Relaxed structures from a DFT study of an adlayer of CH3CH(CH2)CH3 on Al-terminated γ-TiAl(110)

They can include metastable forms and reference structures, such as a clean host or a free molecule. Learned potentials proposed many of the starting structures, and made any amorphous part.

A slab (Al48C24H54Ti36), relaxed in rev-vdW-DF2 with the first 48 atoms held:
162
Lattice="12.1905 0 0 -4.0635 11.2331 0 0 0 27.5" pbc="T T F"
Al 0 1.404 6
Al 4.064 1.404 6
Al 8.127 1.404 6
Al 0 4.212 6
Al 4.064 4.212 6
Al 8.127 4.212 6
Al 0 7.021 6
Al 4.064 7.021 6
Al 8.127 7.021 6
Al 0 9.829 6
Al 4.064 9.829 6
Al 8.127 9.829 6
Ti 2.032 0 7.404
Ti 6.095 0 7.404
Ti 10.159 0 7.404
Ti 2.032 2.808 7.404
Ti 6.095 2.808 7.404
Ti 10.159 2.808 7.404
Ti -2.032 5.617 7.404
Ti 2.032 5.617 7.404
Ti 6.095 5.617 7.404
Ti -2.032 8.425 7.404
Ti 2.032 8.425 7.404
Ti 6.095 8.425 7.404
Al 0 1.404 8.808
Al 4.064 1.404 8.808
Al 8.127 1.404 8.808
Al 0 4.212 8.808
Al 4.064 4.212 8.808
Al 8.127 4.212 8.808
Al 0 7.021 8.808
Al 4.064 7.021 8.808
Al 8.127 7.021 8.808
Al 0 9.829 8.808
Al 4.064 9.829 8.808
Al 8.127 9.829 8.808
Ti 2.032 0 10.212
Ti 6.095 0 10.212
Ti 10.159 0 10.212
Ti 2.032 2.808 10.212
Ti 6.095 2.808 10.212
Ti 10.159 2.808 10.212
Ti -2.032 5.617 10.212
Ti 2.032 5.617 10.212
Ti 6.095 5.617 10.212
Ti -2.032 8.425 10.212
Ti 2.032 8.425 10.212
Ti 6.095 8.425 10.212
Al 0.003 1.38 11.609
Al 4.07 1.432 11.601
Al -0.001 4.212 11.574
Al 8.126 4.17 11.637
Al 4.067 4.259 11.644
Al -0.003 7.035 11.604
Al 8.115 6.995 11.609
Al 8.119 9.795 11.6
Al 0.003 9.861 11.577
Al 8.119 1.394 11.726
Al 4.079 7.029 11.728
Al 4.071 9.832 11.676
Ti -2.006 8.417 12.949
Ti 10.271 2.735 13.038
Ti 2.001 2.859 12.963
Ti -1.996 5.554 12.975
Ti 1.925 5.672 13.041
Ti -2.043 11.231 12.951
Ti 6.008 0.051 13.125
Ti 1.96 8.501 13.052
Ti 6.173 11.157 13.108
Ti 5.994 2.858 13.168
Ti 6.206 5.565 13.194
Ti 6.176 8.367 13.178
Al -0.114 9.847 14.25
Al 3.824 1.442 14.329
Al 8.325 4.096 14.302
Al -0.002 4.214 14.278
Al 3.874 4.31 14.323
Al 8.385 6.977 14.332
Al 8.259 9.813 14.283
Al 4.06 9.833 14.353
Al 0.127 1.365 14.722
Al -0.077 7.025 14.731
H 6.491 0.529 15.084
C 5.776 1.413 15.106
H 6.45 2.329 15.128
Al 2.952 7.038 15.132
Al 9.251 1.329 15.207
C 6.495 6.968 15.229
H 5.792 7.852 15.241
H 5.836 6.056 15.294
H 8.422 7.192 16.372
H 3.988 1.397 16.455
C 5.113 1.351 16.538
H -1.633 7.865 16.488
H 1.695 2.052 16.59
C 7.32 7.042 16.581
H -2.618 10.226 16.614
C 0.647 1.696 16.664
C -0.593 7.513 16.65
H 0.847 10.42 16.703
H 2.119 4.575 16.83
H 7.514 4.876 16.796
H 6.999 9.187 16.81
H 5.137 3.493 16.852
H -0.57 4.672 16.881
H -0.026 8.434 16.893
H 0.074 2.587 16.983
C 3.176 7.117 17.124
C 5.391 0.022 17.238
C 9.192 1.834 17.165
H 8.826 2.879 17.182
H 10.002 5.304 17.204
H 10.285 1.94 17.325
H 3.899 7.922 17.346
H 2.402 11.031 17.267
C 5.48 2.581 17.364
H 4.468 5.429 17.356
C 7.258 5.759 17.405
C 6.931 8.263 17.407
H 6.567 2.665 17.489
H 2.207 7.499 17.504
H 4.683 10.338 17.459
C -1.171 5.227 17.62
C -2.5 10.737 17.585
H -1.468 11.128 17.614
H 11.737 0.195 17.754
C 0.56 0.638 17.773
C 2.52 4.736 17.844
H 6.252 5.606 17.812
H 5.894 8.166 17.757
C 3.582 5.837 17.876
C -0.575 6.605 17.888
H 2.936 3.779 18.195
H 7.965 5.811 18.247
H 0.476 6.463 18.186
H 5.003 0.032 18.269
H 7.503 1.132 18.297
H 7.586 8.369 18.285
C 8.598 1.085 18.369
H 5.012 2.542 18.36
H -2.589 9.981 18.38
C 4.915 10.841 18.414
H -1.222 4.613 18.536
H 1.674 4.976 18.506
H 5.993 10.715 18.599
H -2.353 7.436 18.846
C -1.284 7.277 19.072
C 0.767 1.274 19.154
H 1.79 1.682 19.234
H 4.376 10.312 19.217
H 0.068 2.107 19.323
C 3.979 6.13 19.328
H -0.843 8.261 19.292
H 4.793 6.869 19.39
C 8.972 1.782 19.684
H 8.656 2.838 19.676
H 10.062 1.76 19.842
H 4.309 5.216 19.85
H 3.116 6.539 19.879
H 0.633 0.54 19.966
H -1.221 6.66 19.984
H 8.496 1.291 20.548

A slab (Al48C24H54Ti36), relaxed in rev-vdW-DF2 with the first 48 atoms held:
162
Lattice="12.1905 0 0 -4.0635 11.2331 0 0 0 27.5" pbc="T T F"
Al 0 1.404 6
Al 4.064 1.404 6
Al 8.127 1.404 6
Al 0 4.212 6
Al 4.064 4.212 6
Al 8.127 4.212 6
Al 0 7.021 6
Al 4.064 7.021 6
Al 8.127 7.021 6
Al 0 9.829 6
Al 4.064 9.829 6
Al 8.127 9.829 6
Ti 2.032 0 7.404
Ti 6.095 0 7.404
Ti 10.159 0 7.404
Ti 2.032 2.808 7.404
Ti 6.095 2.808 7.404
Ti 10.159 2.808 7.404
Ti -2.032 5.617 7.404
Ti 2.032 5.617 7.404
Ti 6.095 5.617 7.404
Ti -2.032 8.425 7.404
Ti 2.032 8.425 7.404
Ti 6.095 8.425 7.404
Al 0 1.404 8.808
Al 4.064 1.404 8.808
Al 8.127 1.404 8.808
Al 0 4.212 8.808
Al 4.064 4.212 8.808
Al 8.127 4.212 8.808
Al 0 7.021 8.808
Al 4.064 7.021 8.808
Al 8.127 7.021 8.808
Al 0 9.829 8.808
Al 4.064 9.829 8.808
Al 8.127 9.829 8.808
Ti 2.032 0 10.212
Ti 6.095 0 10.212
Ti 10.159 0 10.212
Ti 2.032 2.808 10.212
Ti 6.095 2.808 10.212
Ti 10.159 2.808 10.212
Ti -2.032 5.617 10.212
Ti 2.032 5.617 10.212
Ti 6.095 5.617 10.212
Ti -2.032 8.425 10.212
Ti 2.032 8.425 10.212
Ti 6.095 8.425 10.212
Al -0.001 1.423 11.645
Al 4.063 1.412 11.566
Al 8.126 1.376 11.641
Al 4.088 4.238 11.605
Al 8.132 4.207 11.615
Al -0.015 6.965 11.614
Al 8.134 7.016 11.61
Al 4.072 7.086 11.603
Al -0.027 9.803 11.6
Al 8.131 9.83 11.616
Al -0.016 4.186 11.704
Al 4.078 9.844 11.712
Ti 2.079 0.009 12.964
Ti 2.135 2.835 13.018
Ti 6.053 2.794 12.971
Ti 2.102 5.643 12.989
Ti 6.073 5.72 13.007
Ti -2 8.321 13.022
Ti 1.932 8.42 13.025
Ti 1.919 11.206 13.007
Ti 10.26 0.038 13.205
Ti 10.057 2.736 13.2
Ti 10.123 5.519 13.165
Ti 6.167 8.494 13.156
Al 7.907 1.3 14.312
Al 4.068 1.425 14.264
Al 0.211 1.474 14.319
Al 7.885 4.185 14.325
Al 0.065 6.947 14.304
Al 8.145 7.005 14.288
Al 3.976 7.132 14.265
Al 8.385 9.836 14.338
Al 4.091 4.241 14.688
Al -0.08 9.792 14.721
Al 1.062 4.199 15.066
Al 2.933 9.807 15.119
C 9.775 4.106 15.223
H -1.706 4.986 15.245
H 5.784 8.948 15.246
C 6.476 9.84 15.214
H 5.806 10.751 15.245
H 10.424 3.183 15.274
H 5.725 5.189 16.309
H 7.861 4.334 16.381
H 8.39 9.947 16.39
C 4.688 4.873 16.546
H -1.628 10.662 16.5
C 8.959 4.161 16.583
C 7.281 9.836 16.581
C -0.565 10.37 16.626
H 4.148 5.825 16.723
H 7.336 7.65 16.724
H 4.034 0.093 16.788
H 8.706 1.994 16.773
H 9.324 6.287 16.834
H 11.174 0.748 16.881
H 1.845 1.825 16.856
H -0.625 7.578 16.948
H 4.57 2.082 17.009
C 0.891 4.418 17.049
H 2.025 7.353 16.964
C 3.218 9.876 17.104
H 6.231 2.663 17.191
H 1.89 4.792 17.344
H 0.208 5.261 17.253
H 4.008 10.632 17.27
C 8.999 2.864 17.385
C 9.377 5.36 17.424
H 4.414 8.117 17.385
C 7.159 8.531 17.363
C 6.934 11.048 17.439
H -0.406 2.773 17.509
H -2.148 8.275 17.526
H 2.301 10.35 17.506
C 5.238 2.658 17.669
H 5.875 11.022 17.732
H 10.008 2.676 17.774
H -1.776 5.241 17.763
C -1.078 8.165 17.765
H 6.158 8.426 17.795
C 1.577 2.111 17.887
C 0.519 3.211 17.922
C 4.71 4.078 17.858
C 3.567 8.605 17.904
C -0.426 9.533 17.901
C 2.457 7.554 17.959
H 0.647 9.384 18.084
H 8.31 2.925 18.241
H 3.674 4.007 18.233
H 7.889 8.51 18.187
H 8.733 5.472 18.309
H 1.225 1.208 18.405
H 2.499 2.435 18.392
H 2.851 6.606 18.355
H 7.546 11.066 18.354
H 5.318 2.114 18.625
H 6.576 4.91 18.619
H 1.641 7.862 18.63
H -0.995 7.574 18.693
C 5.521 4.823 18.928
H -2.081 10.382 19.041
H 5.138 5.845 19.078
C -0.988 10.258 19.13
H 3.516 0.027 19.242
C 4.006 8.95 19.333
H 4.858 9.647 19.347
C 0.243 3.62 19.374
H -0.559 4.371 19.443
H 1.15 4.061 19.82
H 5.494 4.3 19.898
H 4.294 8.048 19.898
H 3.175 9.433 19.873
H -0.047 2.752 19.99
H -0.791 9.689 20.053

A slab (Al48C28H63Ti36), relaxed in rev-vdW-DF2 with the first 48 atoms held:
175
Lattice="12.1905 0 0 -4.0635 11.2331 0 0 0 27.5" pbc="T T F"
Al 0 1.404 6
Al 4.064 1.404 6
Al 8.127 1.404 6
Al 0 4.212 6
Al 4.064 4.212 6
Al 8.127 4.212 6
Al 0 7.021 6
Al 4.064 7.021 6
Al 8.127 7.021 6
Al 0 9.829 6
Al 4.064 9.829 6
Al 8.127 9.829 6
Ti 2.032 0 7.404
Ti 6.095 0 7.404
Ti 10.159 0 7.404
Ti 2.032 2.808 7.404
Ti 6.095 2.808 7.404
Ti 10.159 2.808 7.404
Ti -2.032 5.617 7.404
Ti 2.032 5.617 7.404
Ti 6.095 5.617 7.404
Ti -2.032 8.425 7.404
Ti 2.032 8.425 7.404
Ti 6.095 8.425 7.404
Al 0 1.404 8.808
Al 4.064 1.404 8.808
Al 8.127 1.404 8.808
Al 0 4.212 8.808
Al 4.064 4.212 8.808
Al 8.127 4.212 8.808
Al 0 7.021 8.808
Al 4.064 7.021 8.808
Al 8.127 7.021 8.808
Al 0 9.829 8.808
Al 4.064 9.829 8.808
Al 8.127 9.829 8.808
Ti 2.032 0 10.212
Ti 6.095 0 10.212
Ti 10.159 0 10.212
Ti 2.032 2.808 10.212
Ti 6.095 2.808 10.212
Ti 10.159 2.808 10.212
Ti -2.032 5.617 10.212
Ti 2.032 5.617 10.212
Ti 6.095 5.617 10.212
Ti -2.032 8.425 10.212
Ti 2.032 8.425 10.212
Ti 6.095 8.425 10.212
Al 0.009 1.448 11.596
Al 4.04 1.396 11.582
Al 4.056 4.237 11.618
Al 8.109 4.174 11.629
Al 0 4.252 11.636
Al 4.072 7.049 11.591
Al 8.11 7.017 11.644
Al 8.146 9.837 11.58
Al 4.067 9.874 11.586
Al 8.14 1.397 11.713
Al 0.004 7 11.719
Al -0.022 9.761 11.675
Ti 2.019 0.006 12.95
Ti 6.009 2.766 12.992
Ti 2.058 2.916 13.022
Ti 6.071 5.602 12.993
Ti 6.129 8.536 12.991
Ti 1.954 11.197 12.996
Ti 10.293 0.062 13.08
Ti 10.218 2.84 13.147
Ti 10.039 5.572 13.088
Ti 2.151 5.692 13.135
Ti -2.065 8.348 13.133
Ti 2.127 8.433 13.065
Al 4.055 10 14.222
Al 3.973 1.368 14.256
Al 0.196 1.461 14.325
Al 7.949 4.16 14.315
Al 0.031 4.319 14.313
Al 4.281 7.1 14.275
Al 8.234 9.848 14.272
Al 4.104 4.159 14.656
Al 7.961 7.004 14.658
H 9.673 0.533 14.944
Al -0.76 9.854 14.947
H 1.624 8.092 15.05
C 10.406 1.409 15.054
H 9.729 2.323 15.101
H 1.707 6.294 15.133
C 2.361 7.23 15.111
Al 6.724 1.224 15.254
Al -1.452 7.01 15.429
H 4.761 8.524 16.392
H -0.097 1.043 16.458
C 10.988 1.238 16.511
C 2.911 7.322 16.586
C 7.728 7.523 16.62
H 7.415 8.582 16.555
H 3.257 9.469 16.579
H 6.537 10.33 16.61
H 2.086 2.239 16.677
C 4.189 4.039 16.679
H 7.294 4.795 16.825
H 3.519 6.421 16.767
C -0.311 10.415 16.837
H 3.734 0.286 16.889
H 4.797 3.143 16.904
H -0.786 3.33 16.918
H -0.515 5.335 16.94
H 5.775 6.707 16.908
C 3.775 8.544 16.886
H -3.053 10.264 16.904
H 4.834 4.887 16.958
H 0.749 10.144 16.999
H 6.882 2.834 17.078
H 8.705 7.554 17.134
C 10.408 0.005 17.201
C 7.075 1.752 17.171
H 2.175 4.686 17.172
H 9.956 5.408 17.165
C -1.325 6.036 17.23
H 9.318 0.097 17.309
H 8.168 1.687 17.302
C 10.845 2.493 17.358
H 9.795 2.812 17.449
H 1.146 6.397 17.419
H 1.095 8.172 17.4
C 6.716 6.776 17.489
C 2.953 4.02 17.59
C 1.746 7.3 17.563
C 2.345 2.626 17.677
C 7.162 5.35 17.77
H -1.265 8.75 17.794
C -2.61 10.401 17.905
H 3.96 8.611 17.967
C -1.191 9.84 17.959
H 1.451 0.245 18.13
H 3.067 1.93 18.134
H 2.426 10.348 18.171
H 6.785 11.106 18.2
H 5.313 1.274 18.346
H 1.436 2.62 18.299
H 8.118 5.317 18.308
H 11.24 2.317 18.369
H 6.416 4.815 18.369
C 6.41 1.272 18.482
H 2.097 7.318 18.607
H 6.134 8.562 18.623
H -3.27 9.901 18.632
C -1.06 6.417 18.712
H -0.301 7.21 18.747
C 6.399 7.509 18.803
C 2.765 11.097 18.892
C 3.312 4.508 19.002
H 0.394 4.791 18.965
H 3.73 5.527 18.984
H -2.774 7.767 19.011
H 3.862 11.024 18.979
H 5.559 7.03 19.334
H 4.075 3.845 19.442
C -0.598 10.063 19.355
H 6.367 3.24 19.459
C -0.487 5.211 19.472
C -2.259 6.937 19.506
H 7.265 7.497 19.48
H 0.374 9.561 19.466
H -0.442 11.139 19.541
C 6.74 2.225 19.64
H -1.243 4.412 19.55
H 2.441 4.509 19.677
H 9.198 6.138 19.686
H 7.832 2.29 19.786
H 2.339 10.833 19.871
H -1.27 9.682 20.14
H -0.191 5.494 20.495
H -1.921 7.291 20.493
H 6.295 1.865 20.582

A slab (Al48C28H63Ti36), relaxed in rev-vdW-DF2 with the first 48 atoms held:
175
Lattice="12.1905 0 0 -4.0635 11.2331 0 0 0 27.5" pbc="T T F"
Al 0 1.404 6
Al 4.064 1.404 6
Al 8.127 1.404 6
Al 0 4.212 6
Al 4.064 4.212 6
Al 8.127 4.212 6
Al 0 7.021 6
Al 4.064 7.021 6
Al 8.127 7.021 6
Al 0 9.829 6
Al 4.064 9.829 6
Al 8.127 9.829 6
Ti 2.032 0 7.404
Ti 6.095 0 7.404
Ti 10.159 0 7.404
Ti 2.032 2.808 7.404
Ti 6.095 2.808 7.404
Ti 10.159 2.808 7.404
Ti -2.032 5.617 7.404
Ti 2.032 5.617 7.404
Ti 6.095 5.617 7.404
Ti -2.032 8.425 7.404
Ti 2.032 8.425 7.404
Ti 6.095 8.425 7.404
Al 0 1.404 8.808
Al 4.064 1.404 8.808
Al 8.127 1.404 8.808
Al 0 4.212 8.808
Al 4.064 4.212 8.808
Al 8.127 4.212 8.808
Al 0 7.021 8.808
Al 4.064 7.021 8.808
Al 8.127 7.021 8.808
Al 0 9.829 8.808
Al 4.064 9.829 8.808
Al 8.127 9.829 8.808
Ti 2.032 0 10.212
Ti 6.095 0 10.212
Ti 10.159 0 10.212
Ti 2.032 2.808 10.212
Ti 6.095 2.808 10.212
Ti 10.159 2.808 10.212
Ti -2.032 5.617 10.212
Ti 2.032 5.617 10.212
Ti 6.095 5.617 10.212
Ti -2.032 8.425 10.212
Ti 2.032 8.425 10.212
Ti 6.095 8.425 10.212
Al 0.011 1.445 11.591
Al 4.038 1.397 11.577
Al 4.052 4.245 11.616
Al 8.107 4.171 11.63
Al -0.001 4.254 11.635
Al 8.111 7.015 11.645
Al 4.069 7.056 11.599
Al 8.148 9.834 11.582
Al 4.069 9.872 11.587
Al 8.14 1.397 11.713
Al 0.002 7 11.717
Al -0.023 9.758 11.673
Ti 5.999 2.776 12.988
Ti 2.054 2.923 13.009
Ti 6.066 5.61 12.989
Ti 6.133 8.534 12.998
Ti -2.036 11.232 12.95
Ti 1.954 11.197 12.986
Ti 10.296 0.061 13.082
Ti 10.031 5.56 13.092
Ti 2.144 5.707 13.14
Ti -2.064 8.335 13.141
Ti 2.117 8.445 13.077
Ti 10.227 2.838 13.151
Al 3.97 1.377 14.249
Al 4.058 9.996 14.22
Al 0.213 1.458 14.314
Al 7.936 4.137 14.32
Al 0.036 4.319 14.314
Al 4.28 7.119 14.298
Al 8.243 9.839 14.268
Al 4.1 4.174 14.629
Al 7.951 6.985 14.67
Al -0.69 9.85 14.911
H 9.7 0.525 14.97
C 10.436 1.398 15.057
H 9.769 2.317 15.12
C 2.361 7.258 15.145
H 1.606 8.103 15.051
Al 6.746 1.356 15.21
H 1.727 6.309 15.161
Al -1.459 6.997 15.435
H 0.013 1.167 16.404
C 11.08 1.232 16.488
H 4.602 8.753 16.506
H 6.952 10.293 16.524
H 2.07 2.24 16.569
C 4.151 4.067 16.645
C 2.862 7.39 16.636
C 7.689 7.419 16.645
H 7.378 8.478 16.604
H 3.014 9.567 16.672
H 7.147 4.651 16.826
H 3.542 6.545 16.834
C -0.192 10.379 16.801
H 3.862 0.25 16.88
H 4.798 3.2 16.873
H 4.755 4.939 16.938
H -0.537 5.311 16.944
H 5.724 6.622 16.882
H 0.869 10.097 16.927
H -2.93 10.15 16.914
H 8.391 1.178 16.984
H -0.923 3.341 16.955
C 3.604 8.685 16.974
C 7.345 1.493 17.125
H 2.123 4.674 17.082
H 9.927 5.376 17.134
C 6.615 11.144 17.134
C -1.356 6.004 17.228
H 8.658 7.432 17.171
H 5.525 11.056 17.214
H 7.417 2.578 17.327
C 10.832 2.432 17.39
H 1.159 6.315 17.434
H 0.962 8.079 17.392
H 9.759 2.615 17.541
C 2.895 4.016 17.525
C 6.656 6.665 17.485
C 2.291 2.618 17.581
C 1.678 7.266 17.58
C 7.083 5.226 17.767
H -1.109 8.693 17.759
C -1.042 9.782 17.932
C -2.467 10.327 17.899
H 1.588 0.178 18.084
H 2.989 1.913 18.057
H 3.755 8.745 18.062
H 7.049 11.05 18.139
H 2.191 11.107 18.118
H 1.36 2.607 18.17
H 8.071 5.189 18.246
C 6.787 0.798 18.395
H 11.295 2.268 18.375
H 6.366 4.708 18.42
H 4.954 1.98 18.469
H 1.998 7.324 18.632
H 6.052 8.448 18.604
C -1.123 6.357 18.721
H -3.105 9.85 18.658
H -0.328 7.111 18.79
C 6.317 7.397 18.794
C 3.196 4.509 18.949
H 3.593 5.536 18.944
H 0.244 4.663 19.002
H -2.768 7.797 18.99
H 4.513 10.884 18.978
C 5.795 1.706 19.116
H 5.468 6.918 19.312
C -0.429 10.002 19.32
C 7.896 0.412 19.384
H 6.293 2.639 19.43
H 3.955 3.866 19.422
H 0.601 9.616 19.375
H -1.425 4.355 19.534
C -0.631 5.119 19.486
C -2.321 6.926 19.481
H 7.172 7.391 19.485
H 2.301 4.495 19.591
H 9.084 6.168 19.609
H -0.397 11.076 19.556
H 8.501 1.294 19.655
H 5.391 1.221 20.018
H -1.023 9.504 20.103
H 7.461 0.005 20.311
H -0.354 5.38 20.52
H -2.006 7.235 20.491

A slab (Al48C28H63Ti36), relaxed in rev-vdW-DF2 with the first 48 atoms held:
175
Lattice="12.1905 0 0 -4.0635 11.2331 0 0 0 27.5" pbc="T T F"
Al 0 1.404 6
Al 4.064 1.404 6
Al 8.127 1.404 6
Al 0 4.212 6
Al 4.064 4.212 6
Al 8.127 4.212 6
Al 0 7.021 6
Al 4.064 7.021 6
Al 8.127 7.021 6
Al 0 9.829 6
Al 4.064 9.829 6
Al 8.127 9.829 6
Ti 2.032 0 7.404
Ti 6.095 0 7.404
Ti 10.159 0 7.404
Ti 2.032 2.808 7.404
Ti 6.095 2.808 7.404
Ti 10.159 2.808 7.404
Ti -2.032 5.617 7.404
Ti 2.032 5.617 7.404
Ti 6.095 5.617 7.404
Ti -2.032 8.425 7.404
Ti 2.032 8.425 7.404
Ti 6.095 8.425 7.404
Al 0 1.404 8.808
Al 4.064 1.404 8.808
Al 8.127 1.404 8.808
Al 0 4.212 8.808
Al 4.064 4.212 8.808
Al 8.127 4.212 8.808
Al 0 7.021 8.808
Al 4.064 7.021 8.808
Al 8.127 7.021 8.808
Al 0 9.829 8.808
Al 4.064 9.829 8.808
Al 8.127 9.829 8.808
Ti 2.032 0 10.212
Ti 6.095 0 10.212
Ti 10.159 0 10.212
Ti 2.032 2.808 10.212
Ti 6.095 2.808 10.212
Ti 10.159 2.808 10.212
Ti -2.032 5.617 10.212
Ti 2.032 5.617 10.212
Ti 6.095 5.617 10.212
Ti -2.032 8.425 10.212
Ti 2.032 8.425 10.212
Ti 6.095 8.425 10.212
Al 0.012 1.442 11.594
Al 4.038 1.396 11.579
Al 4.05 4.248 11.612
Al 8.106 4.172 11.633
Al -0.001 4.25 11.634
Al 8.11 7.014 11.645
Al 4.069 7.059 11.598
Al 8.15 9.835 11.583
Al 4.071 9.874 11.587
Al 8.141 1.4 11.714
Al 0.003 6.997 11.718
Al -0.02 9.757 11.672
Ti 5.992 2.789 12.982
Ti 2.06 2.923 13.01
Ti 6.06 5.617 12.987
Ti 6.132 8.537 12.997
Ti -2.025 11.222 12.954
Ti 1.962 11.204 12.984
Ti 10.298 0.06 13.098
Ti 10.027 5.551 13.095
Ti 2.149 5.709 13.137
Ti -2.065 8.325 13.139
Ti 2.12 8.448 13.074
Ti 10.23 2.832 13.161
Al 4.061 9.99 14.222
Al 3.979 1.373 14.257
Al 0.232 1.452 14.31
Al 7.928 4.146 14.328
Al 0.041 4.322 14.308
Al 4.276 7.126 14.302
Al 8.247 9.836 14.269
Al 4.086 4.175 14.634
Al 7.946 6.988 14.661
Al -0.718 9.82 14.93
H 9.745 0.515 15.014
H 1.578 8.089 15.029
C 10.476 1.391 15.089
H 1.717 6.297 15.131
C 2.343 7.253 15.124
Al 6.796 1.465 15.174
H 9.816 2.309 15.166
Al -1.482 6.951 15.448
H 0.072 0.977 16.36
C 11.17 1.221 16.499
H 7.413 8.597 16.519
H 4.468 8.852 16.529
C 4.192 4.078 16.649
C 2.816 7.381 16.624
C 7.683 7.529 16.613
H 2.198 2.136 16.697
H 2.829 9.556 16.692
H 6.544 10.354 16.656
H 3.537 6.569 16.823
C -0.252 10.322 16.831
H 3.753 0.19 16.891
H 8.478 1.833 16.883
H 4.872 3.227 16.85
H -0.376 3.259 16.884
H 7.079 4.779 16.924
H 4.778 4.969 16.919
H 5.69 6.794 16.865
H -2.993 10.162 16.944
H -0.635 5.233 16.954
C 3.473 8.713 16.989
H 0.815 10.084 16.985
C 7.484 1.386 17.059
H 2.153 4.578 17.182
H 9.841 5.377 17.174
C -1.412 5.963 17.25
H 8.646 7.529 17.152
C 10.625 0.026 17.281
H 7.679 0.316 17.256
C 11.152 2.497 17.323
H 10.146 2.932 17.381
H 1.132 6.224 17.352
H 0.89 7.984 17.374
C 6.62 6.842 17.471
C 1.623 7.183 17.544
H 9.603 0.222 17.623
C 2.983 3.968 17.587
C 2.481 2.534 17.687
H -1.207 8.625 17.741
C 7.024 5.417 17.824
C -1.112 9.707 17.947
C -2.522 10.287 17.934
H 3.27 1.889 18.102
H 6.338 2.918 18.091
H 3.617 8.768 18.08
H 1.563 0.13 18.164
H 7.186 11.064 18.163
H 5.142 0.729 18.339
C 6.899 2.008 18.345
H -0.689 2.298 18.346
H 8.01 5.401 18.301
H 1.607 2.46 18.354
H 6.308 4.955 18.518
H 6.035 8.677 18.522
H 1.927 7.209 18.602
C -1.133 6.321 18.735
C 6.294 7.632 18.749
H -3.17 9.793 18.675
H -0.375 7.113 18.775
H 8.672 3.173 18.908
C 5.937 1.044 19.023
C 3.329 4.482 18.992
H 0.339 4.709 18.976
H 3.673 5.528 18.97
H 9.347 7.67 19.05
C 8.001 2.412 19.333
H 5.447 7.179 19.292
C -0.508 9.865 19.348
H 6.468 0.132 19.351
H 4.145 3.875 19.422
H 7.155 7.643 19.434
H 0.522 9.478 19.395
C -0.548 5.115 19.484
C -2.329 6.834 19.539
H 8.614 1.538 19.615
H -1.293 4.307 19.564
H -0.481 10.925 19.642
H 2.469 4.42 19.679
H 9.127 6.036 19.715
H 5.469 1.497 19.912
H -1.11 9.329 20.098
H 7.566 2.829 20.256
H -0.252 5.398 20.509
H -1.99 7.179 20.529
